Relaxed surfaces of Cu2HgSnTe4 (I-42m)

Miller indices refer to the conventional cell with roughly a = 6.2 Å, c = 12.2 Å. A slab's termination, or an adsorbate's site, needn't be the most stable one. Unless it was free, the lattice is the bulk crystal's, which may come from another functional.

A (112) slab (6 Cu, 3 Hg, 3 Sn and 12 Te atoms), relaxed in PBEsol with the first 8 atoms held:
24
Lattice="7.5418 0 0 0 8.7666 0 0 0 22.4397" pbc="T T F"
Sn 4.994 0 10.707
Cu 1.223 2.192 10.707
Hg 4.994 4.383 10.707
Cu 1.223 6.575 10.707
Te 2.289 0 11.459
Te 2.28 4.383 11.471
Te 6.43 2.184 11.733
Te 6.43 6.582 11.733
Sn 0.126 4.383 6.499
Hg 0.147 0 7.746
Cu 3.851 2.251 7.739
Cu 3.851 6.515 7.739
Te 4.903 0 7.829
Te 5.109 4.383 7.849
Te 1.412 2.384 8.158
Te 1.412 6.382 8.158
Cu 6.184 2.193 14.269
Sn 2.394 4.383 14.286
Cu 6.184 6.574 14.269
Hg 2.319 0 14.374
Te 7.176 0 15.054
Te 7.237 4.383 15.067
Te 3.833 2.213 15.277
Te 3.833 6.554 15.277

A (102) slab (10 Cu, 5 Hg, 5 Sn and 20 Te atoms), relaxed in PBEsol:
40
Lattice="6.1989 0 0 0 17.4462 0 0 0 23.3377" pbc="T T F"
Te 1.455 6.529 7.077
Te 1.48 15.091 7.137
Te 1.667 2.538 7.165
Sn 6.033 8.867 7.258
Te 1.722 10.944 7.445
Hg 0.518 0.179 7.76
Cu 0.318 4.488 7.941
Cu 0.397 12.993 7.979
Cu 2.894 2.182 9.342
Te 4.5 4.195 9.361
Hg 2.932 6.618 9.411
Te 4.536 12.799 9.352
Sn 3.059 15.212 9.413
Te 4.5 0.196 9.555
Cu 3.022 10.742 9.616
Te 4.657 8.82 9.751
Te 1.487 2.003 11.487
Cu 6.123 17.44 11.496
Te 1.453 10.667 11.609
Sn 6.09 4.318 11.669
Hg 6.132 13.041 11.669
Te 1.453 15.415 11.728
Cu 6.123 8.642 11.842
Te 1.487 6.633 11.851
Te 4.657 17.262 13.587
Cu 3.022 15.34 13.721
Te 4.5 8.44 13.782
Hg 2.932 2.018 13.927
Sn 3.059 10.87 13.925
Te 4.5 4.441 13.976
Cu 2.894 6.454 13.996
Te 4.536 13.283 13.986
Cu 0.318 4.148 15.397
Cu 0.397 13.089 15.359
Hg 0.518 8.457 15.578
Te 1.722 15.138 15.893
Sn 6.033 17.215 16.079
Te 1.667 6.098 16.173
Te 1.48 10.991 16.201
Te 1.455 2.107 16.261

A (001) slab (6 Cu, 3 Hg, 3 Sn and 12 Te atoms), relaxed in PBEsol:
24
Lattice="6.1989 0 0 0 6.1989 0 0 0 32.6918" pbc="T T F"
Te 1.747 1.443 8.447
Cu 0 3.099 8.45
Te 4.452 4.756 8.447
Hg 0 0 10.153
Sn 3.099 3.099 10.249
Te 4.668 1.545 11.979
Te 1.531 4.654 11.979
Cu 3.099 0 13.267
Cu 0 3.099 13.289
Te 1.548 1.543 14.584
Te 4.651 4.656 14.584
Sn 0 0 16.346
Hg 3.099 3.099 16.346
Te 4.651 1.543 18.108
Te 1.548 4.656 18.108
Cu 3.099 0 19.425
Cu 0 3.099 19.402
Te 1.531 1.545 20.712
Te 4.668 4.654 20.712
Sn 3.099 3.099 22.443
Hg 0 0 22.538
Te 4.452 1.443 24.244
Cu 0 3.099 24.242
Te 1.747 4.756 24.244

A (110) slab (6 Cu, 3 Hg, 3 Sn and 12 Te atoms), relaxed in PBEsol with the first 8 atoms held:
24
Lattice="7.5418 0 0 -2.4467 7.1339 0 0 0 25.2456" pbc="T T F"
Hg 0 0 11.523
Te 2.714 0.764 11.523
Sn 2.548 3.567 11.523
Te 5.253 4.319 11.523
Cu 3.771 0 13.715
Te 6.106 1.026 13.722
Cu -1.223 3.567 13.715
Te 1.111 4.593 13.708
Sn 7.384 0.113 6.84
Te 2.666 0.571 7.124
Te 5.42 4.427 7.124
Hg 3.025 3.226 7.675
Cu 3.796 0.008 9.331
Te 6.16 0.987 9.308
Cu 6.319 3.541 9.331
Te 1.129 4.58 9.31
Te 2.66 0.873 15.827
Te 5.132 4.334 15.827
Sn 7.522 0.014 15.95
Hg 2.354 3.705 16.171
Cu -0.891 3.343 17.536
Cu 1.644 6.893 17.536
Te 6.184 0.97 18.168
Te 1.04 4.644 18.358

A (323) slab (14 Cu, 7 Hg, 7 Sn and 28 Te atoms), relaxed in PBEsol with the first 21 atoms held:
56
Lattice="11.5643 0 0 -4.8527 12.8663 0 0 0 25.0943" pbc="T T F"
Te 0.997 8.278 10.596
Cu -2.393 12.36 10.706
Te -3.36 10.002 10.808
Sn 9.903 0.867 11.103
Te 4.331 11.034 11.391
Cu 5.782 2.24 11.499
Te -0.043 12.752 11.614
Hg 1.661 3.613 11.895
Te 0.931 0.905 12.181
Cu 9.105 4.987 12.291
Te 8.138 2.629 12.394
Sn 4.984 6.36 12.688
Te 4.265 3.661 12.976
Cu 0.864 7.733 13.084
Te -0.109 5.379 13.199
Hg -3.257 9.106 13.48
Te 7.577 6.398 13.766
Cu 4.187 10.48 13.876
Te 3.22 8.122 13.979
Sn 0.066 11.853 14.273
Te -0.653 9.154 14.561
Sn 3.348 2.595 7.407
Te 5.091 10.36 7.443
Te 2.503 11.498 7.54
Hg 6.834 12.419 7.89
Cu 7.631 0.974 8.237
Te -2.059 12.738 8.211
Te 9.987 1.795 8.445
Te 5.845 2.557 8.955
Cu -0.632 4.03 9.041
Sn -1.508 8.498 9.1
Te 1.823 4.355 9.17
Hg 6.725 5.138 9.309
Cu 2.644 6.64 9.711
Cu 5.856 9.779 9.816
Te 9.363 5.761 9.864
Te 5.039 7.284 9.996
Hg 1.738 11.037 10.225
Cu 0.823 0.448 14.678
Te 6.601 10.895 14.827
Hg 8.245 2.173 15.215
Te 2.666 12.063 15.234
Cu 4.159 3.016 15.426
Te 3.185 0.661 15.65
Sn -0.043 4.411 15.858
Te 10.807 1.747 16.177
Cu 7.471 5.734 16.204
Sn 4.746 9.365 16.455
Te 6.332 3.51 16.616
Cu -0.211 8.088 16.78
Cu 2.311 10.238 16.856
Te 2.445 4.005 17.048
Te -1.756 6.135 17.201
Hg 3.175 6.56 17.549
Te 5.916 7.091 17.685
Te 1.549 8.57 18.454

A (101) slab (12 Cu, 6 Hg, 6 Sn and 24 Te atoms), relaxed in PBEsol with the first 22 atoms held:
48
Lattice="7.5418 0 0 -2.4467 11.3025 0 0 0 30.88" pbc="T T F"
Te 1.436 4.447 12.081
Te 3.984 10.098 12.081
Hg 4.994 1.148 12.673
Hg 0 6.8 12.673
Te 2.28 0.666 13.266
Te 4.828 6.318 13.266
Cu 1.223 2.848 14.057
Cu 3.771 8.5 14.057
Te 6.43 2.207 14.857
Te 1.436 7.858 14.857
Sn 4.994 4.548 15.44
Sn 0 10.2 15.44
Te 2.289 4.074 16.023
Te 4.836 9.725 16.023
Cu 6.218 0.597 16.823
Cu 1.223 6.248 16.823
Te -1.111 5.595 17.614
Te 1.436 11.246 17.614
Hg 2.447 2.297 18.207
Hg 4.994 7.948 18.207
Te -0.268 1.815 18.799
Te 2.28 7.466 18.799
Te 2.262 10.46 7.645
Te 0.081 5.277 7.702
Hg 7.096 0.086 8.233
Cu 4.134 1.162 8.988
Te 3.8 6.531 9.087
Cu -1.284 6.828 9.083
Te 1.606 1.24 9.415
Sn 0.033 3.635 9.81
Sn 2.527 8.801 10.012
Te 4.904 2.959 10.511
Te -0.244 8.599 10.499
Cu 3.735 5.175 11.229
Cu -1.249 10.808 11.279
Cu 6.363 4.037 19.643
Cu 1.274 9.668 19.633
Te 3.95 3.397 20.3
Te -1.101 9.021 20.386
Sn 2.303 5.589 20.904
Sn -0.005 0.144 21.041
Te 2.26 11.124 21.519
Cu 5.903 7.014 21.745
Te -0.227 4.966 21.797
Cu 3.013 1.73 21.867
Hg 2.867 8.821 22.661
Te 3.882 6.437 23.133
Te 1.078 1.224 23.263

A (213) slab (10 Cu, 5 Hg, 5 Sn and 20 Te atoms), relaxed in PBEsol with the first 14 atoms held:
40
Lattice="7.5418 0 0 2.5476 13.6251 0 0 0 25.5958" pbc="T T F"
Te 4.836 12.495 10.734
Hg 4.994 3.297 11.156
Te 6.43 0.906 11.571
Cu 1.223 5.412 11.73
Te 2.28 3.097 11.893
Sn 4.994 7.527 12.304
Te 6.43 5.15 12.722
Cu 8.765 9.642 12.878
Te 2.289 7.33 13.029
Hg 4.994 11.758 13.451
Te 6.43 9.367 13.866
Cu 6.218 0.248 14.025
Te 2.28 11.558 14.188
Sn 2.447 2.363 14.599
Sn 7.567 4.084 7.143
Te 7.921 13.579 7.328
Cu 3.731 1.72 7.829
Te 1.233 1.661 8.04
Te 4.896 3.888 8.392
Cu 3.731 6.008 8.872
Te 1.29 5.739 9.197
Hg 7.574 8.138 9.394
Te 4.795 8.166 9.504
Sn 7.539 12.787 9.892
Cu 3.796 10.383 10.009
Te 8.888 10.33 10.418
Cu 1.19 1.233 10.524
Te 6.432 13.58 15.042
Te 7.171 2.358 15.188
Cu 6.014 4.714 15.196
Hg 2.173 6.5 15.812
Te 3.771 4.168 16.213
Cu 6.183 8.597 16.283
Te 7.149 6.309 16.753
Sn 2.32 10.495 16.811
Cu 5.844 12.241 17.048
Hg 0.256 0.644 17.104
Te 3.863 8.263 17.265
Te 7.265 10.343 17.786
Te 3.795 12.275 18.501

A (111) slab (10 Cu, 5 Hg, 5 Sn and 20 Te atoms), relaxed in PBEsol with the first 16 atoms held:
40
Lattice="8.7666 0 0 -4.3833 13.0337 0 0 0 24.0133" pbc="T T F"
Cu 2.192 2.153 10.236
Cu 6.575 2.153 10.236
Te 0 3.383 10.668
Te 4.383 3.378 10.681
Hg 0 11.56 11.268
Sn 4.383 11.56 11.268
Te 2.184 0.188 11.862
Te 6.582 0.188 11.862
Cu -2.192 7.933 12.3
Cu 2.192 7.933 12.3
Te 0 9.158 12.745
Te 4.383 9.163 12.732
Hg 0 4.306 13.332
Sn 4.383 4.306 13.332
Te 2.199 5.968 13.926
Te 6.568 5.968 13.926
Sn 4.383 0.093 6.724
Te 2.349 1.86 7.718
Te 6.418 1.86 7.718
Hg 0 0.452 7.814
Te 4.383 10.744 8.544
Te 0 10.861 8.534
Sn 0 5.516 8.687
Cu -2.149 9.632 8.794
Cu 2.149 9.632 8.794
Hg 4.383 6.027 9.805
Te -1.99 7.361 9.81
Te 1.99 7.361 9.81
Cu 2.19 0.767 14.336
Cu 6.576 0.767 14.336
Te 0 1.946 14.775
Te 4.383 1.981 14.857
Sn 0 10.233 15.355
Hg 4.383 10.132 15.494
Te -2.18 11.843 15.961
Te 2.18 11.843 15.961
Cu -2.2 7.212 16.077
Cu 2.2 7.212 16.077
Te 4.383 7.822 17.016
Te 0 7.954 16.956

A (305) slab (28 Cu, 14 Hg, 14 Sn and 56 Te atoms), relaxed in PBEsol with the first 42 atoms held:
112
Lattice="12.3979 0 0 -3.0995 24.0658 0 0 0 25.346" pbc="T T F"
Cu 0 9.039 10.697
Cu 6.199 9.039 10.697
Te 1.545 7.04 11.047
Te 7.743 7.04 11.047
Te 1.545 2.35 11.137
Te 7.743 2.35 11.137
Sn 0 4.695 11.092
Sn 6.199 4.695 11.092
Cu 0 0.352 11.487
Cu 6.199 0.352 11.487
Te -1.545 22.425 11.829
Te 4.654 22.425 11.829
Te -1.545 17.722 11.936
Te 4.654 17.722 11.936
Hg 3.099 20.074 11.883
Hg 9.298 20.074 11.883
Cu 3.099 15.73 12.278
Cu 9.298 15.73 12.278
Te -1.555 13.732 12.628
Te 4.644 13.732 12.628
Te 4.644 9.042 12.718
Te 10.843 9.042 12.718
Sn 3.099 11.387 12.673
Sn 9.298 11.387 12.673
Cu 3.099 7.043 13.068
Cu 9.298 7.043 13.068
Te 4.654 5.051 13.41
Te 10.853 5.051 13.41
Te 4.654 0.348 13.516
Te 10.853 0.348 13.516
Hg 3.099 2.699 13.463
Hg 9.298 2.699 13.463
Cu 0 22.422 13.859
Cu 6.199 22.422 13.859
Te 1.545 20.423 14.209
Te 7.743 20.423 14.209
Te 1.545 15.733 14.299
Te 7.743 15.733 14.299
Sn 0 18.078 14.254
Sn 6.199 18.078 14.254
Cu 0 13.734 14.649
Cu 6.199 13.734 14.649
Te -1.183 21.58 7.214
Te 4.316 21.991 7.398
Sn 2.955 15.448 7.717
Sn 9.153 15.466 7.715
Te -1.577 13.148 7.836
Te 4.647 13.141 7.848
Te -1.323 17.536 7.819
Te 4.819 17.583 7.849
Hg -2.937 23.328 8.085
Cu -2.528 19.689 8.195
Cu 3.643 19.754 8.178
Te 4.938 9.183 8.478
Te 11.147 9.235 8.475
Te 11.015 4.503 8.662
Te 4.733 4.356 8.757
Cu 3.544 11.198 8.951
Cu 9.726 11.223 8.966
Hg 3.699 6.917 9.209
Hg 9.872 6.997 9.217
Te 4.884 0.277 9.293
Te 10.674 0.389 9.549
Te 7.772 19.672 9.534
Sn 6.067 21.968 9.453
Cu 9.644 2.715 9.616
Te 1.572 19.557 9.584
Sn 0.239 22.056 9.649
Cu 3.58 2.363 9.716
Cu 6.241 17.638 9.941
Cu 0.03 17.55 9.96
Hg -0.163 13.432 10.186
Hg 6.056 13.482 10.195
Te 1.619 15.62 10.235
Te 7.813 15.687 10.23
Te 1.518 11.072 10.395
Te 7.7 11.09 10.403
Te 1.501 11.684 14.94
Te 7.718 11.7 14.954
Te 1.612 7.09 15.111
Te 7.821 7.146 15.115
Hg -0.149 9.295 15.158
Hg 6.043 9.335 15.153
Cu 0.042 5.136 15.402
Cu 6.225 5.222 15.391
Cu 3.578 20.417 15.634
Sn 6.428 0.71 15.705
Cu 9.646 20.05 15.724
Te 1.58 3.111 15.816
Te 7.761 3.207 15.758
Te -1.722 22.381 15.795
Sn 12.273 0.812 15.888
Hg 9.875 15.764 16.128
Hg 3.698 15.865 16.137
Te 4.886 22.499 16.058
Cu 9.742 11.527 16.394
Cu 3.528 11.594 16.381
Te 4.732 18.424 16.59
Te -1.381 18.264 16.682
Te -1.246 13.529 16.874
Te 4.933 13.597 16.865
Cu 9.834 2.997 17.162
Cu 3.672 3.097 17.163
Hg 0.158 23.516 17.263
Te 4.881 5.246 17.539
Te 11.008 5.172 17.486
Te 10.843 9.595 17.512
Te 4.623 9.654 17.495
Sn 2.967 7.326 17.618
Sn 9.137 7.299 17.646
Te 10.509 0.759 17.933
Te 5.007 1.199 18.142

A (305) slab (28 Cu, 14 Hg, 14 Sn and 56 Te atoms), relaxed in PBEsol:
112
Lattice="6.1989 0 0 0 48.1315 0 0 0 25.346" pbc="T T F"
Te 1.765 45.463 7.09
Sn 6.035 39.369 7.692
Te 1.84 41.381 7.751
Te 4.091 22.164 7.932
Te 1.577 37.092 7.874
Te 4.478 13.41 7.971
Sn 2.747 15.69 7.98
Hg 0.083 47.303 7.962
Cu 0.576 43.498 8.111
Te 4.724 9.406 8.203
Te 4.667 17.772 8.177
Te 1.802 33.155 8.339
Te 4.622 4.591 8.365
Cu 3.428 19.9 8.598
Te 1.582 28.303 8.846
Hg 3.513 7.121 8.943
Cu 3.376 11.375 8.907
Cu 0.437 35.146 8.945
Te 4.283 0.486 9.121
Hg 0.609 30.905 9.198
Cu 3.244 2.866 9.422
Te 1.691 24.229 9.507
Te 4.705 43.471 9.467
Sn 3.223 45.915 9.495
Sn 6.069 22.131 9.83
Te 1.291 19.654 9.875
Cu 0.412 26.378 9.915
Cu 3.125 41.495 9.932
Hg 3.015 37.519 10.177
Te 1.351 11.18 10.347
Hg 5.911 13.567 10.315
Cu 6.004 17.611 10.318
Te 4.826 39.661 10.282
Cu 5.929 9.184 10.412
Te 4.613 35.09 10.38
Te 1.485 15.747 10.546
Cu 3.001 33.092 10.56
Sn 6.087 4.788 10.748
Te 1.34 7.207 10.736
Te 1.364 2.368 10.923
Cu 6.036 0.291 11.011
Te 4.62 31.145 10.986
Sn 3.177 28.722 11.088
Te 4.579 26.272 11.34
Te 1.407 46.484 11.586
Cu 2.929 24.308 11.705
Hg 0.014 44.001 11.796
Te 1.603 41.712 11.96
Hg 2.996 20.115 12.062
Te 4.588 22.444 12.215
Te 4.454 17.7 12.319
Cu 0.043 39.749 12.407
Te 4.523 9.089 12.57
Cu 2.944 15.675 12.642
Te 1.607 37.753 12.626
Cu 2.944 7.098 12.704
Sn 2.9 11.387 12.673
Te 1.607 33.152 12.72
Sn 6.184 35.452 12.673
Te 4.523 13.684 12.776
Cu 0.043 31.156 12.939
Te 4.454 5.074 13.027
Te 4.588 0.329 13.131
Hg 2.996 2.659 13.284
Te 1.603 29.193 13.386
Hg 0.014 26.904 13.55
Cu 2.929 46.597 13.641
Te 1.407 24.421 13.76
Te 4.579 44.633 14.006
Cu 6.036 22.482 14.335
Sn 3.177 42.183 14.258
Te 1.364 20.406 14.423
Te 4.62 39.76 14.36
Te 1.34 15.567 14.61
Sn 6.087 17.985 14.598
Te 1.485 7.026 14.8
Cu 3.001 37.813 14.786
Cu 5.929 13.589 14.934
Cu 6.004 5.163 15.028
Hg 5.911 9.206 15.031
Te 1.351 11.593 14.999
Te 4.613 35.815 14.966
Te 4.826 31.243 15.064
Hg 3.015 33.386 15.169
Cu 3.125 29.409 15.414
Cu 0.412 44.526 15.431
Sn 6.069 0.642 15.516
Te 1.291 3.12 15.471
Te 1.691 46.676 15.839
Cu 3.244 19.907 15.924
Sn 3.223 24.989 15.851
Te 4.705 27.434 15.879
Hg 0.609 40 16.148
Te 4.283 22.288 16.225
Cu 3.376 11.398 16.439
Hg 3.513 15.652 16.403
Cu 0.437 35.758 16.401
Te 1.582 42.602 16.5
Cu 3.428 2.873 16.748
Te 4.622 18.182 16.981
Te 1.802 37.75 17.007
Te 4.724 13.367 17.143
Te 4.667 5.001 17.169
Cu 0.576 27.406 17.234
Te 4.091 0.609 17.414
Sn 2.747 7.084 17.366
Te 4.478 9.363 17.375
Hg 0.083 23.602 17.384
Te 1.577 33.813 17.472
Te 1.84 29.524 17.595
Sn 6.035 31.536 17.653
Te 1.765 25.442 18.256

A (101) slab (12 Cu, 6 Hg, 6 Sn and 24 Te atoms), relaxed in PBEsol:
48
Lattice="6.1989 0 0 0 13.751 0 0 0 30.88" pbc="T T F"
Te 4.703 4.809 7.621
Te 1.764 11.43 7.781
Hg 0.05 13.362 8.335
Cu 3.257 3.508 9.06
Te 1.76 7.591 9.096
Cu 0.503 9.736 9.141
Te 4.295 1.13 9.3
Sn 6.138 5.621 9.776
Sn 3.187 12.325 10.086
Te 4.673 9.962 10.535
Te 1.357 3.303 10.605
Cu 6.031 1.312 11.209
Cu 3.02 8.118 11.221
Te 4.678 6.377 12.064
Te 1.413 13.245 12.076
Hg 3.102 4.143 12.652
Hg 6.162 10.904 12.748
Te 4.58 1.805 13.282
Te 1.564 8.663 13.252
Cu 2.982 13.714 14.049
Cu 0.006 6.816 14.051
Te 4.544 11.843 14.84
Te 1.542 4.958 14.871
Sn 6.164 2.705 15.429
Sn 3.065 9.538 15.451
Te 1.444 0.4 16.04
Te 4.641 7.286 16.009
Cu 3.105 5.428 16.829
Cu 6.082 12.28 16.831
Te 4.663 3.58 17.628
Te 1.481 10.439 17.598
Hg 3.062 1.339 18.132
Hg 0.003 8.1 18.228
Te 1.578 5.866 18.816
Te 4.513 12.749 18.804
Cu 6.12 4.125 19.659
Cu 2.932 10.931 19.671
Te 1.573 2.281 20.345
Te 4.457 8.941 20.275
Sn 0.088 13.669 20.794
Sn 3.038 6.622 21.104
Te 1.196 11.113 21.58
Cu 3.602 2.507 21.739
Te 4.86 4.652 21.784
Cu 0.158 8.735 21.82
Hg 3.149 12.632 22.545
Te 4.863 0.813 23.099
Te 1.604 7.434 23.259

A (215) slab (12 Cu, 6 Hg, 6 Sn and 24 Te atoms), relaxed in PBEsol with the first 19 atoms held:
48
Lattice="11.5643 0 0 -3.2571 11.0961 0 0 0 24.9003" pbc="T T F"
Sn 0 8.658 10.356
Te -2.593 9.736 10.409
Cu 2.459 5.085 10.816
Te 0.109 5.988 11.22
Hg 4.919 1.512 11.275
Te 2.315 2.593 11.337
Cu 4.121 9.036 11.735
Te 1.765 9.925 12.136
Sn 6.58 5.463 12.194
Te 3.987 6.541 12.247
Cu 9.039 1.89 12.654
Te 6.689 2.793 13.058
Hg 8.241 9.414 13.113
Te 5.638 10.494 13.175
Cu -0.864 5.841 13.573
Sn 1.596 2.268 14.032
Te 8.345 6.731 13.973
Te 10.567 3.347 14.085
Cu 0.798 9.792 14.492
Te 1.948 1.984 7.6
Te 0.556 9.053 7.651
Cu 3.838 0.454 7.942
Sn 8.526 0.606 7.973
Hg 2.88 7.547 8.198
Te 3.205 4.721 8.378
Te 5.929 1.675 8.64
Cu 5.568 4.128 8.719
Te 4.95 9.128 9.33
Te 7.329 5.712 9.423
Cu 7.229 8.195 9.572
Cu 0.912 1.158 9.742
Hg 9.731 4.425 9.977
Te 9.995 1.716 10.241
Te -1.543 10.678 14.864
Hg 3.193 6.127 14.994
Te 0.611 7.312 15.093
Cu 5.7 2.638 15.415
Sn 4.777 10.082 15.835
Te 3.316 3.462 15.858
Te 5.516 0.151 15.984
Cu 7.328 6.57 16.335
Hg 9.144 2.769 16.492
Te 4.959 7.453 16.726
Cu 8.45 10.202 16.706
Sn -1.39 5.964 16.798
Te 6.896 4.172 17.072
Te 9.743 0.314 17.609
Te 8.679 8.054 17.93
